Relaxed structures from a DFT study of an adlayer of OH on Si-terminated tetragonal WSi2(112)

They can include metastable forms and reference structures, such as a clean host or a free molecule. Learned potentials proposed many of the starting structures, and made any amorphous part.

A slab (H18O18Si60W24), relaxed in rev-vdW-DF2 with the first 48 atoms held:
120
Lattice="12.8777 0 0 -3.2607 9.6582 0 0 0 25" pbc="T T F"
Si 3.079 3.092 6
Si 9.518 3.092 6
Si -0.154 6.311 6
Si 6.285 6.311 6
Si 3.051 9.531 6
Si 9.49 9.531 6
Si 5.51 2.3 6.67
Si 11.949 2.3 6.67
Si 2.276 5.519 6.67
Si 8.715 5.519 6.67
Si -0.957 8.739 6.67
Si 5.482 8.739 6.67
W 1.479 1.485 7.322
W 7.918 1.485 7.322
W 4.685 4.705 7.322
W 11.124 4.705 7.322
W 1.451 7.924 7.322
W 7.89 7.924 7.322
Si 3.887 0.671 7.973
Si 10.326 0.671 7.973
Si 0.654 3.89 7.973
Si 7.093 3.89 7.973
Si 3.86 7.109 7.973
Si 10.299 7.109 7.973
Si 3.085 3.098 8.643
Si 9.524 3.098 8.643
Si -0.148 6.317 8.643
Si 6.29 6.317 8.643
Si 3.057 9.537 8.643
Si 9.496 9.537 8.643
W 5.493 2.283 9.294
W 11.932 2.283 9.294
W 2.26 5.503 9.294
W 8.699 5.503 9.294
W -0.973 8.722 9.294
W 5.465 8.722 9.294
Si 1.462 1.468 9.946
Si 7.901 1.468 9.946
Si 4.668 4.688 9.946
Si 11.107 4.688 9.946
Si 1.435 7.907 9.946
Si 7.874 7.907 9.946
Si 3.893 0.676 10.616
Si 10.332 0.676 10.616
Si 0.66 3.896 10.616
Si 7.099 3.896 10.616
Si 3.866 7.115 10.616
Si 10.304 7.115 10.616
W 3.081 3.077 11.214
W 6.271 6.274 11.221
W 9.499 3.092 11.279
W -0.178 6.314 11.297
W 3.024 9.533 11.28
W 9.502 9.519 11.287
Si 5.514 2.317 12.003
Si 11.918 2.273 12.016
Si 2.253 5.497 11.997
Si 8.707 5.518 12.006
Si -0.959 8.749 12.033
Si 5.448 8.711 11.996
Si 1.522 1.498 12.524
Si 7.817 7.861 12.647
Si 7.885 1.493 12.65
Si 4.678 4.679 12.671
Si 11.092 4.719 12.671
Si 1.424 7.944 12.66
W 10.308 0.682 13.111
W 0.655 3.894 13.125
W 3.846 7.117 13.137
W 3.965 0.773 13.248
W 7.164 3.964 13.244
W 10.339 7.191 13.244
Si 2.891 3.11 13.728
Si 6.127 6.358 13.748
Si 9.512 3.049 13.811
Si 9.185 9.435 13.842
Si 3.038 9.486 13.826
Si -0.164 6.245 13.851
O 9.586 0.026 15.145
O 6.372 2.965 15.13
Si -1.533 8.569 15.067
O -0.097 9.467 15.133
O 0.64 0.339 15.23
O -0.018 3.111 15.159
O 9.461 6.221 15.184
O 3.098 6.449 15.175
Si 4.816 2.236 15.268
Si 7.997 5.289 15.343
H 0.773 1.311 15.377
H 7.051 2.309 15.445
Si 11.18 3.172 15.423
H 10.227 5.652 15.474
Si 4.708 9.449 15.493
Si 1.465 6.261 15.554
H 0.614 9.069 15.695
H 10.067 0.627 15.798
H 0.496 3.76 15.777
H 4.315 4.412 15.764
H 3.635 7.044 15.815
O 4.057 3.542 16.135
O 7.007 6.319 16.32
H 2.305 4.341 16.439
O 1.435 4.813 16.437
H 5.529 7.521 16.359
O 4.687 8.046 16.431
O 10.852 1.868 16.463
O 11.134 4.491 16.482
O 7.671 1.051 16.572
O -1.535 7.987 16.647
O 4.977 1.246 16.654
H 8.216 3.4 16.714
O 8.491 4.335 16.701
O 1.213 7.484 16.661
H -2.229 7.318 16.787
H 6.734 1.02 16.901
H 10.243 4.462 16.922
H 0.293 7.511 17.013
H 7.171 6.111 17.259
H 4.601 1.681 17.439
H 11.147 1.948 17.386

A slab (H18O18Si60W24), relaxed in rev-vdW-DF2 with the first 48 atoms held:
120
Lattice="12.8777 0 0 -3.2607 9.6582 0 0 0 25" pbc="T T F"
Si 3.079 3.092 6
Si 9.518 3.092 6
Si -0.154 6.311 6
Si 6.285 6.311 6
Si 3.051 9.531 6
Si 9.49 9.531 6
Si 5.51 2.3 6.67
Si 11.949 2.3 6.67
Si 2.276 5.519 6.67
Si 8.715 5.519 6.67
Si -0.957 8.739 6.67
Si 5.482 8.739 6.67
W 1.479 1.485 7.322
W 7.918 1.485 7.322
W 4.685 4.705 7.322
W 11.124 4.705 7.322
W 1.451 7.924 7.322
W 7.89 7.924 7.322
Si 3.887 0.671 7.973
Si 10.326 0.671 7.973
Si 0.654 3.89 7.973
Si 7.093 3.89 7.973
Si 3.86 7.109 7.973
Si 10.299 7.109 7.973
Si 3.085 3.098 8.643
Si 9.524 3.098 8.643
Si -0.148 6.317 8.643
Si 6.29 6.317 8.643
Si 3.057 9.537 8.643
Si 9.496 9.537 8.643
W 5.493 2.283 9.294
W 11.932 2.283 9.294
W 2.26 5.503 9.294
W 8.699 5.503 9.294
W -0.973 8.722 9.294
W 5.465 8.722 9.294
Si 1.462 1.468 9.946
Si 7.901 1.468 9.946
Si 4.668 4.688 9.946
Si 11.107 4.688 9.946
Si 1.435 7.907 9.946
Si 7.874 7.907 9.946
Si 3.893 0.676 10.616
Si 10.332 0.676 10.616
Si 0.66 3.896 10.616
Si 7.099 3.896 10.616
Si 3.866 7.115 10.616
Si 10.304 7.115 10.616
W 3.063 3.076 11.207
W 9.502 3.076 11.207
W -0.17 6.295 11.207
W 6.269 6.295 11.207
W 3.036 9.514 11.207
W 9.474 9.514 11.207
Si 5.5 2.311 11.983
Si 11.939 2.311 11.983
Si 2.267 5.531 11.983
Si 8.706 5.531 11.983
Si -0.967 8.75 11.983
Si 5.472 8.75 11.983
Si 1.463 1.475 12.727
Si 7.902 1.475 12.727
Si 4.668 4.695 12.726
Si 11.107 4.694 12.727
Si 1.435 7.914 12.727
Si 7.874 7.914 12.727
W 3.921 0.736 13.196
W 10.359 0.736 13.196
W 0.688 3.956 13.196
W 7.126 3.956 13.196
W 3.893 7.175 13.196
W 10.332 7.175 13.197
Si 3.031 3.173 13.722
Si 9.47 3.173 13.723
Si -0.202 6.392 13.722
Si 6.236 6.393 13.722
Si 3.003 9.612 13.722
Si 9.442 9.613 13.723
O -0.063 2.855 15.018
O 6.374 2.855 15.018
O 3.144 6.074 15.017
O 9.581 6.073 15.018
O -0.091 9.293 15.018
O 6.349 9.294 15.018
Si 4.835 2.187 15.284
Si 11.274 2.19 15.284
Si 1.603 5.409 15.283
Si 8.041 5.407 15.284
Si -1.631 8.625 15.284
Si 4.808 8.629 15.284
H 0.504 3.113 15.797
H 6.942 3.114 15.796
H 3.711 6.333 15.796
H 10.149 6.33 15.797
H 0.477 9.55 15.796
H 6.916 9.552 15.796
O 1.096 0.052 16.444
O 7.537 0.058 16.443
O 4.991 0.882 16.445
O 11.43 0.885 16.443
O 4.301 3.272 16.445
O 10.742 3.276 16.444
O 1.758 4.104 16.444
O 8.196 4.102 16.445
O 1.072 6.497 16.442
O 7.508 6.492 16.444
O -1.474 7.32 16.444
O 4.963 7.323 16.444
H 0.139 0.299 16.477
H 6.579 0.301 16.478
H 3.345 3.518 16.479
H 9.785 3.522 16.478
H 0.114 6.74 16.478
H 6.551 6.739 16.477
H 4.742 1.249 17.315
H 11.183 1.252 17.314
H 1.511 4.472 17.315
H 7.948 4.47 17.315
H -1.723 7.688 17.315
H 4.716 7.69 17.315

A slab (H18O18Si60W24), relaxed in rev-vdW-DF2 with the first 48 atoms held:
120
Lattice="12.8777 0 0 -3.2607 9.6582 0 0 0 25" pbc="T T F"
Si 3.079 3.092 6
Si 9.518 3.092 6
Si -0.154 6.311 6
Si 6.285 6.311 6
Si 3.051 9.531 6
Si 9.49 9.531 6
Si 5.51 2.3 6.67
Si 11.949 2.3 6.67
Si 2.276 5.519 6.67
Si 8.715 5.519 6.67
Si -0.957 8.739 6.67
Si 5.482 8.739 6.67
W 1.479 1.485 7.322
W 7.918 1.485 7.322
W 4.685 4.705 7.322
W 11.124 4.705 7.322
W 1.451 7.924 7.322
W 7.89 7.924 7.322
Si 3.887 0.671 7.973
Si 10.326 0.671 7.973
Si 0.654 3.89 7.973
Si 7.093 3.89 7.973
Si 3.86 7.109 7.973
Si 10.299 7.109 7.973
Si 3.085 3.098 8.643
Si 9.524 3.098 8.643
Si -0.148 6.317 8.643
Si 6.29 6.317 8.643
Si 3.057 9.537 8.643
Si 9.496 9.537 8.643
W 5.493 2.283 9.294
W 11.932 2.283 9.294
W 2.26 5.503 9.294
W 8.699 5.503 9.294
W -0.973 8.722 9.294
W 5.465 8.722 9.294
Si 1.462 1.468 9.946
Si 7.901 1.468 9.946
Si 4.668 4.688 9.946
Si 11.107 4.688 9.946
Si 1.435 7.907 9.946
Si 7.874 7.907 9.946
Si 3.893 0.676 10.616
Si 10.332 0.676 10.616
Si 0.66 3.896 10.616
Si 7.099 3.896 10.616
Si 3.866 7.115 10.616
Si 10.304 7.115 10.616
W 3.055 3.081 11.213
W 9.511 3.063 11.204
W -0.172 6.29 11.216
W 3.035 9.509 11.21
W 6.277 6.306 11.277
W 9.491 9.537 11.298
Si 5.5 2.298 11.956
Si 11.92 2.296 12.022
Si 2.266 5.528 11.992
Si 8.702 5.479 12.001
Si -0.946 8.743 11.985
Si 5.447 8.747 12.007
Si 1.51 1.532 12.569
Si 7.825 7.896 12.626
Si 7.894 1.454 12.728
Si 4.64 4.674 12.705
Si 11.096 4.691 12.696
Si 1.461 7.905 12.757
W 7.086 3.896 13.119
W 3.929 0.737 13.176
W 10.343 0.733 13.248
W 0.671 3.948 13.211
W 3.927 7.151 13.23
W 10.343 7.165 13.166
Si 3.001 3.146 13.725
Si 9.383 3.192 13.722
Si -0.162 6.381 13.711
Si 3.018 9.609 13.741
Si 6.26 6.242 13.83
Si 9.251 9.365 13.847
O -0.235 2.954 15.031
Si -1.452 8.463 15.021
O -0.046 9.392 15.034
O 6.401 3.014 15.058
O 9.575 6.211 15.1
Si 4.821 2.438 15.242
O 3.146 6.047 15.156
O 6.083 9.465 15.153
O 0.644 0.104 15.305
Si 11.155 2.149 15.31
Si 1.579 5.346 15.265
Si 4.725 8.396 15.37
H 3.855 5.421 15.451
Si 7.928 6.255 15.489
H 3.657 0.123 15.841
H 0.331 3.163 15.82
H 6.747 3.643 15.762
H 10.137 6.566 15.85
H 6.8 9.335 15.812
H 0.034 0.405 16.096
H 9.699 3.723 16.208
O 4.342 3.659 16.35
H 6.304 0.09 16.351
O 4.83 1.173 16.442
O 7.692 4.854 16.445
O 0.972 6.509 16.418
H 1.52 7.318 16.386
O 10.368 3.071 16.488
O 1.632 4.12 16.515
O -1.508 7.683 16.505
O 3.681 9.027 16.54
O 11.637 1.006 16.551
H 3.379 3.656 16.567
H -0.675 7.151 16.633
O 5.357 7.313 16.572
O 7.939 7.487 16.607
H 6.996 7.58 16.908
H 4.742 1.559 17.334
H 4.773 7.381 17.349
H 11.412 1.332 17.44
H 1.408 4.549 17.363
H 7.58 5.062 17.389

A slab (H24O24Si60W24), relaxed in rev-vdW-DF2 with the first 48 atoms held:
132
Lattice="12.8777 0 0 -3.2607 9.6582 0 0 0 25" pbc="T T F"
Si 3.079 3.092 6
Si 9.518 3.092 6
Si -0.154 6.311 6
Si 6.285 6.311 6
Si 3.051 9.531 6
Si 9.49 9.531 6
Si 5.51 2.3 6.67
Si 11.949 2.3 6.67
Si 2.276 5.519 6.67
Si 8.715 5.519 6.67
Si -0.957 8.739 6.67
Si 5.482 8.739 6.67
W 1.479 1.485 7.322
W 7.918 1.485 7.322
W 4.685 4.705 7.322
W 11.124 4.705 7.322
W 1.451 7.924 7.322
W 7.89 7.924 7.322
Si 3.887 0.671 7.973
Si 10.326 0.671 7.973
Si 0.654 3.89 7.973
Si 7.093 3.89 7.973
Si 3.86 7.109 7.973
Si 10.299 7.109 7.973
Si 3.085 3.098 8.643
Si 9.524 3.098 8.643
Si -0.148 6.317 8.643
Si 6.29 6.317 8.643
Si 3.057 9.537 8.643
Si 9.496 9.537 8.643
W 5.493 2.283 9.294
W 11.932 2.283 9.294
W 2.26 5.503 9.294
W 8.699 5.503 9.294
W -0.973 8.722 9.294
W 5.465 8.722 9.294
Si 1.462 1.468 9.946
Si 7.901 1.468 9.946
Si 4.668 4.688 9.946
Si 11.107 4.688 9.946
Si 1.435 7.907 9.946
Si 7.874 7.907 9.946
Si 3.893 0.676 10.616
Si 10.332 0.676 10.616
Si 0.66 3.896 10.616
Si 7.099 3.896 10.616
Si 3.866 7.115 10.616
Si 10.304 7.115 10.616
W 3.055 3.077 11.238
W -0.175 6.301 11.246
W 3.02 9.505 11.201
W 9.52 3.073 11.274
W 6.274 6.3 11.27
W 9.484 9.511 11.272
Si 11.947 2.233 12.03
Si 5.427 2.292 11.99
Si 8.695 5.472 11.991
Si 5.452 8.714 11.968
Si 2.211 5.488 12.067
Si -1.004 8.696 12.06
Si 4.644 4.669 12.514
Si 11.144 4.704 12.533
Si 7.88 7.889 12.484
Si 1.493 1.516 12.555
Si 1.444 7.93 12.572
Si 7.814 1.351 12.663
W 7.127 3.872 13.145
W 10.363 0.645 13.201
W 3.884 0.723 13.208
W 0.656 3.912 13.248
W 10.309 7.113 13.239
W 3.896 7.163 13.201
Si 2.912 9.507 13.721
Si 9.254 2.837 13.795
Si 6.02 6.069 13.82
Si 9.044 9.092 14.168
Si -0.618 5.938 14.328
Si 2.577 2.772 14.418
Si 4.91 2.148 14.989
O 4.024 3.601 15.031
O 3.197 6.141 15.044
O 0.711 6.801 15.039
O 6.257 9.407 15.039
O 6.468 2.834 15.102
O -0.386 3.044 15.117
Si 8.063 5.212 15.052
Si 1.652 5.412 15.099
O 9.383 6.175 15.056
Si -1.492 8.448 15.097
O -0.095 9.418 15.072
Si 11.233 1.914 15.188
H 3.821 5.385 15.186
Si 4.813 8.652 15.169
O 0.664 0.21 15.268
H 7.086 2.105 15.34
O 6.764 6.276 15.362
O 9.86 2.989 15.487
H -0.713 3.904 15.621
H 7.351 8.633 15.593
H 8.637 7.44 15.724
H 3.097 0.456 15.776
O -1.223 5.297 15.84
H 10.663 5.437 15.768
O 8.369 8.42 15.765
H 1.111 2.244 15.991
O 2.09 2.296 16.008
O 7.272 0.06 16.245
H 0.242 0.352 16.159
H 9.3 3.5 16.213
H 5.929 6.918 16.35
O 4.734 1.484 16.53
O 8.227 4.465 16.594
O 11.537 1.336 16.718
O 1.632 4.901 16.675
O 5.181 7.56 16.672
H 1.465 7.885 16.66
O -1.586 7.987 16.682
H 3.194 9.277 16.661
H 1.847 3.944 16.761
H 4.733 4.229 16.779
H -1.308 7.062 16.845
H 7.369 4.177 16.977
H 10.82 0.827 17.162
H 4.75 2.169 17.232
H 1.383 9.336 17.191
O 1.897 8.507 17.285
H 5.537 8.156 17.388
H 8.458 0.38 17.475
O 5.289 4.143 17.587
O 9.257 0.136 18.031
H 4.849 4.706 18.247
H 9.062 0.404 18.944
